Relaxed surfaces of VO2 (Pnma)

Miller indices refer to the conventional cell with roughly a = 9.4 Å, b = 2.9 Å, c = 4.9 Å. A slab's termination, or an adsorbate's site, needn't be the most stable one. Unless it was free, the lattice is the bulk crystal's, which may come from another functional.

A (101) slab (32 O and 16 V atoms, net moment 16 μB), relaxed in RPBE:
48
Lattice="5.7543 0 0 2.8771 10.737 0 0 0 22.2429" pbc="T T F"
O 5.196 1.297 7.009
O 5.022 8.13 7.146
O 2.22 1.463 7.403
O 7.905 8.572 7.795
O 6.51 3.692 7.971
V 0.557 1.678 8.105
O 3.598 3.738 8.052
V 6.415 7.482 8.109
V 3.646 7.429 8.163
O 2.14 6.154 8.265
O 5.04 6.072 8.518
V 3.368 1.883 8.735
V 2.135 4.405 9.037
V 5.101 4.319 9.125
O 0.743 0.01 9.185
O 3.552 0.054 9.301
O 5.081 2.301 9.466
O 2.241 2.447 9.84
O 3.684 8.273 9.792
O 6.352 8.315 9.753
V 7.909 9.575 9.751
V 5.003 9.708 9.945
O 3.62 4.749 10.513
O 6.505 4.729 10.497
O 7.895 9.884 11.631
O 5.046 9.945 11.676
O 0.771 1.437 12.312
V 3.611 4.885 12.258
V 6.473 4.879 12.285
O 3.647 1.506 12.685
O 2.169 6.167 12.727
O 5.042 6.215 12.69
O 2.191 3.741 12.815
O 5.011 3.783 12.922
V 3.515 10.184 13.015
V 6.562 10.27 13.017
V 1.919 1.925 13.429
O 3.585 8.502 13.649
O 6.491 8.519 13.774
V 4.866 2.147 14.048
O 2.126 0.109 14.066
O 5.076 0.161 14.19
V 5.04 7.248 14.195
V 2.141 7.169 14.265
O 0.783 2.41 14.738
O 3.744 2.537 15.136
O 6.477 6.472 15.1
O 3.59 6.609 15.174

A (101) slab (64 O and 32 V atoms, net moment 32 μB), relaxed in RPBE with the first 48 atoms held:
96
Lattice="2.8771 10.737 0 -11.5086 0 0 0 0 22.2429" pbc="T T F"
O -6.312 1.297 5.759
O -0.558 1.297 5.759
O -6.486 8.13 5.896
O -0.732 8.13 5.896
O -9.289 1.463 6.153
O -3.535 1.463 6.153
O -3.603 8.572 6.545
O 2.151 8.572 6.545
O -4.998 3.692 6.721
O 0.756 3.692 6.721
O -7.91 3.738 6.802
O -2.156 3.738 6.802
V -10.951 1.678 6.855
V -5.197 1.678 6.855
V -7.863 7.429 6.913
V -2.109 7.429 6.913
V -5.094 7.482 6.859
V 0.66 7.482 6.859
O -9.368 6.154 7.015
O -3.614 6.154 7.015
O -6.469 6.072 7.268
O -0.715 6.072 7.268
V -8.141 1.883 7.485
V -2.387 1.883 7.485
V -9.373 4.405 7.787
V -3.619 4.405 7.787
O -10.766 0.01 7.935
O -5.011 0.01 7.935
V -6.408 4.319 7.875
V -0.653 4.319 7.875
O -7.957 0.054 8.051
O -2.202 0.054 8.051
O -6.427 2.301 8.216
O -0.673 2.301 8.216
O -7.825 8.273 8.542
O -5.156 8.315 8.503
O -2.071 8.273 8.542
O 0.598 8.315 8.503
V -3.6 9.575 8.501
V 2.155 9.575 8.501
O -9.268 2.447 8.59
O -3.514 2.447 8.59
V -6.505 9.708 8.695
V -0.751 9.708 8.695
O -5.004 4.729 9.247
O 0.751 4.729 9.247
O -7.889 4.749 9.263
O -2.135 4.749 9.263
O -3.605 9.911 10.356
O -0.693 9.928 10.431
O 2.139 9.859 10.405
O -6.483 9.968 10.42
V -7.893 4.894 11.008
V -5.035 4.864 11.033
V -2.148 4.881 11.006
V 0.716 4.904 11.037
O -4.978 1.433 11.067
O -10.744 1.454 11.069
O -7.867 1.531 11.424
O -2.106 1.479 11.447
O -9.322 6.211 11.407
O -0.749 6.232 11.406
O -3.561 3.719 11.548
O -3.598 6.134 11.515
O -6.444 6.201 11.459
O -9.321 3.773 11.588
O -6.492 3.777 11.67
O -0.751 3.793 11.673
V -2.234 10.202 11.749
V -4.95 10.313 11.737
V -7.992 10.174 11.795
V 0.803 10.229 11.782
V -9.601 1.942 12.184
V -3.829 1.919 12.189
O -5.02 8.528 12.399
O -2.196 8.5 12.373
O -7.903 8.504 12.457
O 0.724 8.515 12.63
O -9.374 0.122 12.814
O -3.636 0.104 12.821
V -6.64 2.147 12.802
V -0.896 2.149 12.793
O -6.445 0.164 12.934
O -0.669 0.157 12.941
V -6.401 7.264 12.948
V -9.355 7.115 13.004
V -0.761 7.198 12.967
V -3.626 7.267 12.961
O -10.731 2.417 13.491
O -4.975 2.41 13.494
O 0.715 6.335 13.705
O -7.762 2.54 13.889
O -2.027 2.537 13.875
O -7.955 6.519 13.853
O -5.05 6.64 13.972
O -2.101 6.656 13.968

A (101) slab with N added as an adsorbate (1 N, 32 O and 16 V atoms, net moment 15 μB), relaxed in RPBE with the first 24 atoms held:
49
Lattice="5.7543 0 0 2.8771 10.737 0 0 0 22.2429" pbc="T T F"
O 5.196 1.297 5.759
O 5.022 8.13 5.896
O 2.22 1.463 6.153
O 7.905 8.572 6.545
O 6.51 3.692 6.721
O 3.598 3.738 6.802
V 0.557 1.678 6.855
V 3.646 7.429 6.913
V 6.415 7.482 6.859
O 2.14 6.154 7.015
O 5.04 6.072 7.268
V 3.368 1.883 7.485
V 2.135 4.405 7.787
O 0.743 0.01 7.935
V 5.101 4.319 7.875
O 3.552 0.054 8.051
O 5.081 2.301 8.216
O 3.684 8.273 8.542
O 6.352 8.315 8.503
V 7.909 9.575 8.501
O 2.241 2.447 8.59
V 5.003 9.708 8.695
O 6.505 4.729 9.247
O 3.62 4.749 9.263
O 7.892 9.949 10.385
O 5.049 9.986 10.419
V 3.626 5.001 10.96
O 0.79 1.564 11.061
V 6.443 5.053 11.112
O 2.23 6.389 11.065
O 4.907 6.341 11.216
O 3.653 1.607 11.43
O 2.211 3.914 11.644
O 4.97 3.9 11.705
V 6.58 10.418 11.733
V 3.54 10.235 11.782
V 1.919 2.07 12.173
O 3.554 8.544 12.39
V 2.125 7.266 12.645
O 6.491 8.548 12.611
O 2.127 0.198 12.779
V 4.874 2.251 12.813
O 5.087 0.251 12.924
V 5.177 7.24 12.961
O 6.53 5.971 13.104
O 0.784 2.504 13.498
O 3.744 2.596 13.905
O 3.4 6.482 13.897
N 4.395 7.174 14.534

A (101) slab with N added as an adsorbate (1 N, 32 O and 16 V atoms, net moment 15 μB), relaxed in RPBE with the first 24 atoms held:
49
Lattice="5.7543 0 0 2.8771 10.737 0 0 0 22.2429" pbc="T T F"
O 5.196 1.297 5.759
O 5.022 8.13 5.896
O 2.22 1.463 6.153
O 7.905 8.572 6.545
O 6.51 3.692 6.721
O 3.598 3.738 6.802
V 0.557 1.678 6.855
V 3.646 7.429 6.913
V 6.415 7.482 6.859
O 2.14 6.154 7.015
O 5.04 6.072 7.268
V 3.368 1.883 7.485
V 2.135 4.405 7.787
O 0.743 0.01 7.935
V 5.101 4.319 7.875
O 3.552 0.054 8.051
O 5.081 2.301 8.216
O 3.684 8.273 8.542
O 6.352 8.315 8.503
V 7.909 9.575 8.501
O 2.241 2.447 8.59
V 5.003 9.708 8.695
O 6.505 4.729 9.247
O 3.62 4.749 9.263
O 5.031 9.938 10.425
O 7.919 9.869 10.378
O 0.765 1.422 11.039
V 3.604 4.928 11.006
V 6.467 4.916 11.032
O 3.632 1.5 11.419
O 2.147 6.186 11.403
O 5.045 6.222 11.379
O 2.18 3.75 11.563
O 4.998 3.791 11.663
V 3.526 10.128 11.792
V 6.545 10.22 11.752
V 1.909 1.929 12.139
O 6.476 8.483 12.38
O 3.577 8.439 12.478
O 2.12 0.091 12.801
V 4.857 2.145 12.763
O 5.067 0.13 12.903
V 2.102 7.181 13.037
V 5.067 7.181 13.03
O 0.775 2.38 13.46
O 6.458 5.799 13.692
O 3.596 6.451 13.819
O 3.756 2.519 13.872
N 6.463 7 14.374

A (101) slab with O added as an adsorbate (33 O and 16 V atoms, net moment 14 μB), relaxed in RPBE with the first 24 atoms held:
49
Lattice="5.7543 0 0 2.8771 10.737 0 0 0 22.2429" pbc="T T F"
O 5.196 1.297 5.759
O 5.022 8.13 5.896
O 2.22 1.463 6.153
O 7.905 8.572 6.545
O 6.51 3.692 6.721
O 3.598 3.738 6.802
V 0.557 1.678 6.855
V 3.646 7.429 6.913
V 6.415 7.482 6.859
O 2.14 6.154 7.015
O 5.04 6.072 7.268
V 3.368 1.883 7.485
V 2.135 4.405 7.787
O 0.743 0.01 7.935
V 5.101 4.319 7.875
O 3.552 0.054 8.051
O 5.081 2.301 8.216
O 3.684 8.273 8.542
O 6.352 8.315 8.503
V 7.909 9.575 8.501
O 2.241 2.447 8.59
V 5.003 9.708 8.695
O 6.505 4.729 9.247
O 3.62 4.749 9.263
O 7.908 9.901 10.399
O 5.042 9.968 10.43
O 0.787 1.514 11.029
V 3.658 4.992 10.996
V 6.411 4.981 11.018
O 5.037 6.201 11.245
O 3.631 1.559 11.431
O 2.153 6.298 11.367
O 5.003 3.814 11.641
O 2.177 3.867 11.646
V 3.534 10.206 11.798
V 6.558 10.298 11.76
V 1.914 2.036 12.133
O 3.569 8.579 12.539
O 6.509 8.61 12.596
O 2.111 0.176 12.791
V 4.866 2.199 12.79
O 5.082 0.231 12.906
V 2.124 7.16 12.957
O 0.778 2.454 13.471
V 5.045 7.699 13.659
O 3.5 6.526 13.804
O 6.518 6.485 13.816
O 3.765 2.589 13.891
O 5.023 8.474 15.032

A (101) slab with CO added as an adsorbate (1 C, 33 O and 16 V atoms, net moment 16 μB), relaxed in RPBE with the first 24 atoms held:
50
Lattice="5.7543 0 0 2.8771 10.737 0 0 0 22.2429" pbc="T T F"
O 5.196 1.297 5.759
O 5.022 8.13 5.896
O 2.22 1.463 6.153
O 7.905 8.572 6.545
O 6.51 3.692 6.721
O 3.598 3.738 6.802
V 0.557 1.678 6.855
V 3.646 7.429 6.913
V 6.415 7.482 6.859
O 2.14 6.154 7.015
O 5.04 6.072 7.268
V 3.368 1.883 7.485
V 2.135 4.405 7.787
O 0.743 0.01 7.935
V 5.101 4.319 7.875
O 3.552 0.054 8.051
O 5.081 2.301 8.216
O 3.684 8.273 8.542
O 6.352 8.315 8.503
V 7.909 9.575 8.501
O 2.241 2.447 8.59
V 5.003 9.708 8.695
O 6.505 4.729 9.247
O 3.62 4.749 9.263
O 5.043 9.947 10.425
O 7.905 9.893 10.376
V 3.633 4.927 11.006
V 6.444 4.913 11.031
O 0.781 1.452 11.06
O 2.158 6.225 11.349
O 3.637 1.519 11.428
O 5.035 6.195 11.437
O 2.179 3.803 11.617
O 5.01 3.769 11.646
V 3.514 10.184 11.762
V 6.561 10.266 11.762
V 1.924 1.952 12.17
O 3.558 8.507 12.439
O 6.51 8.524 12.474
O 2.124 0.108 12.815
V 4.868 2.155 12.788
O 5.069 0.17 12.938
V 2.135 7.11 12.934
V 5.036 7.336 13.112
O 0.779 2.41 13.488
O 3.502 6.417 13.777
O 6.535 6.386 13.778
O 3.749 2.541 13.883
C 5.029 8.49 14.975
O 5.027 9.029 15.978

A (101) slab with Cl added as an adsorbate (1 Cl, 32 O and 16 V atoms, net moment 15 μB), relaxed in RPBE with the first 24 atoms held:
49
Lattice="5.7543 0 0 2.8771 10.737 0 0 0 22.2429" pbc="T T F"
O 5.196 1.297 5.759
O 5.022 8.13 5.896
O 2.22 1.463 6.153
O 7.905 8.572 6.545
O 6.51 3.692 6.721
O 3.598 3.738 6.802
V 0.557 1.678 6.855
V 3.646 7.429 6.913
V 6.415 7.482 6.859
O 2.14 6.154 7.015
O 5.04 6.072 7.268
V 3.368 1.883 7.485
V 2.135 4.405 7.787
O 0.743 0.01 7.935
V 5.101 4.319 7.875
O 3.552 0.054 8.051
O 5.081 2.301 8.216
O 3.684 8.273 8.542
O 6.352 8.315 8.503
V 7.909 9.575 8.501
O 2.241 2.447 8.59
V 5.003 9.708 8.695
O 6.505 4.729 9.247
O 3.62 4.749 9.263
O 7.9 9.889 10.401
O 5.04 9.952 10.427
O 0.775 1.492 11.017
V 3.657 4.982 10.999
V 6.42 4.967 11.02
O 5.039 6.197 11.3
O 3.625 1.549 11.428
O 2.157 6.268 11.35
O 2.177 3.846 11.633
O 5.007 3.8 11.642
V 3.535 10.182 11.795
V 6.546 10.264 11.773
V 1.908 2.014 12.115
O 3.556 8.547 12.516
O 6.479 8.578 12.588
O 2.108 0.166 12.785
V 4.863 2.174 12.781
O 5.075 0.202 12.909
V 2.147 7.193 12.917
O 0.782 2.43 13.458
V 5.058 7.498 13.583
O 6.479 6.443 13.785
O 3.567 6.481 13.771
O 3.777 2.572 13.894
Cl 5.021 8.631 15.455
